Relaxed structures: P4/mmm FePt(100) on I-42d CuGaS2(110)

4 cells of FePt(100) on 1 of CuGaS2(110), with [02-1] along [1-11]; the film is strained by +1.1% and −4.1% in the plane and +1.6% along its normal. The learned potential PET-MAD placed the film on the substrate, for up to three pairs of terminations. DFT then relaxed up to 6 Å on each side of the interface, with the rest of the substrate held and the rest of the film rigid, and the same atoms of each slab alone.

The interface (12 Cu, 20 Fe, 12 Ga, 20 Pt and 24 S atoms), relaxed in r2SCAN+rVV10:
88
Lattice="6.4373 0 0 -2.0646 6.0972 0 0 0 50.4" pbc="T T F"
S 3.248 2.337 7.604
S -1.048 5.406 7.928
Ga 2.928 0.373 8.449
Cu 5.068 3.237 8.457
Cu 2.353 2.87 9.625
S 0.088 2.283 9.836
S 2.195 5.25 9.803
Ga 4.312 6.092 9.801
S 3.263 2.287 11.67
Ga -1.013 3.061 11.68
S -1.018 5.346 11.687
Cu 1.143 6.093 11.665
Cu 0 0 13.556
S 0.029 2.285 13.558
Ga 2.186 3.049 13.556
S 2.218 5.337 13.554
Ga 3.219 0 15.432
S 3.25 2.288 15.433
Cu -1.032 3.049 15.432
S -1.003 5.334 15.43
Ga 0 0 17.308
S 0.031 2.288 17.306
Cu 2.186 3.049 17.308
S 2.216 5.334 17.309
Cu 3.219 0 19.183
S 3.248 2.285 19.182
Ga -1.032 3.049 19.183
S -1.001 5.337 19.185
Cu 0 0 21.059
S 0.029 2.285 21.061
Ga 2.186 3.049 21.059
S 2.218 5.337 21.057
Ga 3.219 0 22.935
S 3.25 2.288 22.937
Cu -1.032 3.049 22.935
S -1.003 5.334 22.933
S 0.045 2.274 24.761
Cu 2.193 3.032 24.837
S 2.237 5.31 24.787
Ga -2.052 6.09 24.832
Ga 5.343 3.027 26.573
Cu 1.168 6.088 26.64
S 3.217 2.251 26.717
S -0.985 5.31 26.716
S -0.104 2.214 28.435
S 2.242 5.227 28.437
Cu -1.808 5.874 28.823
Ga 2.723 2.811 28.941
Fe 3.068 0.107 30.222
Fe 5.285 3.23 30.254
Fe 0.886 1.734 30.398
Fe 3.055 4.841 30.483
Pt 3.092 2.439 31.501
Pt -1.155 5.52 31.475
Pt 5.213 0.958 31.646
Pt 0.942 3.976 31.631
Fe 3.066 0.169 32.956
Fe 0.942 1.693 32.986
Fe 5.243 3.232 32.98
Fe 3.13 4.739 32.993
Pt 3.098 2.453 34.294
Pt 0.973 3.982 34.347
Pt -1.149 5.507 34.298
Pt 5.224 0.931 34.352
Fe 3.071 0.168 35.656
Fe 0.945 1.692 35.656
Fe 5.257 3.217 35.656
Fe 3.131 4.741 35.656
Pt 5.227 0.93 37.041
Pt 3.101 2.454 37.041
Pt 0.976 3.979 37.041
Pt -1.15 5.503 37.041
Fe 3.071 0.168 38.427
Fe 0.945 1.692 38.427
Fe 5.257 3.217 38.427
Fe 3.131 4.741 38.427
Pt 5.227 0.93 39.813
Pt 3.101 2.454 39.813
Pt 0.976 3.979 39.813
Pt -1.15 5.503 39.813
Fe 3.071 0.168 41.198
Fe 0.945 1.692 41.198
Fe 5.257 3.217 41.198
Fe 3.131 4.741 41.198
Pt 5.227 0.93 42.584
Pt 3.101 2.454 42.584
Pt 0.976 3.979 42.584
Pt -1.15 5.503 42.584

The strained slab of P4/mmm FePt(100) alone (20 Fe and 20 Pt atoms), relaxed in r2SCAN+rVV10:
40
Lattice="6.4373 0 0 -2.0646 6.0972 0 0 0 25.6" pbc="T T F"
Fe 2.992 0.168 6.858
Fe 0.867 1.692 6.858
Fe 5.179 3.217 6.858
Fe 3.053 4.741 6.858
Pt 5.148 0.93 7.957
Pt 3.023 2.454 7.957
Pt 0.897 3.979 7.957
Pt -1.228 5.503 7.957
Fe 2.993 0.168 9.367
Fe 0.868 1.692 9.367
Fe 5.179 3.216 9.367
Fe 3.054 4.741 9.367
Pt 5.15 0.93 10.752
Pt 3.024 2.454 10.752
Pt 0.899 3.978 10.752
Pt -1.226 5.503 10.752
Fe 2.995 0.167 12.107
Fe 0.87 1.692 12.107
Fe 5.181 3.216 12.107
Fe 3.056 4.74 12.107
Pt 5.151 0.93 13.493
Pt 3.025 2.454 13.493
Pt 0.9 3.978 13.493
Pt -1.226 5.503 13.493
Fe 2.995 0.167 14.879
Fe 0.87 1.692 14.879
Fe 5.181 3.216 14.879
Fe 3.056 4.74 14.879
Pt 5.151 0.93 16.264
Pt 3.025 2.454 16.264
Pt 0.9 3.978 16.264
Pt -1.226 5.503 16.264
Fe 2.995 0.167 17.65
Fe 0.87 1.692 17.65
Fe 5.181 3.216 17.65
Fe 3.056 4.74 17.65
Pt 5.151 0.93 19.036
Pt 3.025 2.454 19.036
Pt 0.9 3.978 19.036
Pt -1.226 5.503 19.036

The interface (12 Cu, 20 Fe, 12 Ga, 20 Pt and 24 S atoms), relaxed in r2SCAN+rVV10:
88
Lattice="6.4373 0 0 -2.0646 6.0972 0 0 0 50.4" pbc="T T F"
S 3.248 2.337 7.508
S -1.048 5.406 7.832
Ga 2.928 0.373 8.353
Cu 5.068 3.237 8.361
Cu 2.353 2.87 9.529
S 0.088 2.283 9.74
S 2.195 5.25 9.707
Ga 4.312 6.092 9.705
S 3.263 2.287 11.574
Ga -1.013 3.061 11.584
S -1.018 5.346 11.591
Cu 1.143 6.093 11.569
Cu 0 0 13.46
S 0.029 2.285 13.462
Ga 2.186 3.049 13.46
S 2.218 5.337 13.458
Ga 3.219 0 15.336
S 3.25 2.288 15.338
Cu -1.032 3.049 15.336
S -1.003 5.334 15.334
Ga 0 0 17.212
S 0.031 2.288 17.21
Cu 2.186 3.049 17.212
S 2.216 5.334 17.213
Cu 3.219 0 19.087
S 3.248 2.285 19.086
Ga -1.032 3.049 19.087
S -1.001 5.337 19.089
Cu 0 0 20.963
S 0.029 2.285 20.965
Ga 2.186 3.049 20.963
S 2.218 5.337 20.961
Ga 3.219 0 22.839
S 3.25 2.288 22.841
Cu -1.032 3.049 22.839
S -1.003 5.334 22.837
Ga 0.02 0.006 24.745
S 0.039 2.294 24.687
Cu 2.196 3.023 24.733
S 2.241 5.303 24.686
Ga 5.353 3.074 26.523
Cu 1.118 6.07 26.501
S 3.26 2.234 26.574
S -1.034 5.35 26.668
S 0.154 2.25 28.255
S 2.225 5.237 28.282
Ga 2.49 2.888 28.68
Cu 6.358 0.024 28.836
Pt 1.854 1.136 30.456
Pt -0.347 2.579 30.485
Pt 3.945 4.055 30.457
Pt 1.851 5.653 30.492
Fe -0.328 4.895 31.738
Fe 6.108 0.283 31.764
Fe 3.949 1.833 31.822
Fe 1.815 3.361 31.825
Pt 1.765 1.058 33.208
Pt -0.348 2.601 33.187
Pt 3.977 4.14 33.206
Pt 1.843 5.658 33.196
Fe 6.064 0.312 34.588
Fe 3.937 1.839 34.592
Fe 1.819 3.359 34.583
Fe -0.307 4.883 34.591
Pt 1.789 1.071 35.929
Pt -0.336 2.596 35.929
Pt 3.976 4.12 35.929
Pt 1.85 5.644 35.929
Fe 6.071 0.309 37.315
Fe 3.945 1.833 37.315
Fe 1.82 3.358 37.315
Fe -0.306 4.882 37.315
Pt 1.789 1.071 38.7
Pt -0.336 2.596 38.7
Pt 3.976 4.12 38.7
Pt 1.85 5.644 38.7
Fe 6.071 0.309 40.086
Fe 3.945 1.833 40.086
Fe 1.82 3.358 40.086
Fe -0.306 4.882 40.086
Pt 1.789 1.071 41.472
Pt -0.336 2.596 41.472
Pt 3.976 4.12 41.472
Pt 1.85 5.644 41.472
Fe 6.071 0.309 42.858
Fe 3.945 1.833 42.858
Fe 1.82 3.358 42.858
Fe -0.306 4.882 42.858

The strained slab of P4/mmm FePt(100) alone (20 Fe and 20 Pt atoms), relaxed in r2SCAN+rVV10:
40
Lattice="6.4373 0 0 -2.0646 6.0972 0 0 0 25.6" pbc="T T F"
Pt 1.815 1.057 6.692
Pt -0.311 2.581 6.692
Pt 4.001 4.105 6.692
Pt 1.876 5.63 6.692
Fe 6.096 0.294 7.953
Fe 3.971 1.819 7.953
Fe 1.845 3.343 7.953
Fe -0.28 4.867 7.953
Pt 1.816 1.056 9.4
Pt -0.31 2.58 9.4
Pt 4.002 4.104 9.4
Pt 1.877 5.629 9.4
Fe 6.098 0.293 10.777
Fe 3.972 1.817 10.777
Fe 1.847 3.342 10.777
Fe -0.279 4.866 10.777
Pt 1.817 1.055 12.107
Pt -0.309 2.579 12.107
Pt 4.003 4.103 12.107
Pt 1.877 5.628 12.107
Fe 6.098 0.293 13.493
Fe 3.973 1.817 13.493
Fe 1.847 3.341 13.493
Fe -0.278 4.866 13.493
Pt 1.817 1.055 14.879
Pt -0.309 2.579 14.879
Pt 4.003 4.103 14.879
Pt 1.877 5.628 14.879
Fe 6.098 0.293 16.264
Fe 3.973 1.817 16.264
Fe 1.847 3.341 16.264
Fe -0.278 4.866 16.264
Pt 1.817 1.055 17.65
Pt -0.309 2.579 17.65
Pt 4.003 4.103 17.65
Pt 1.877 5.628 17.65
Fe 6.098 0.293 19.036
Fe 3.973 1.817 19.036
Fe 1.847 3.341 19.036
Fe -0.278 4.866 19.036
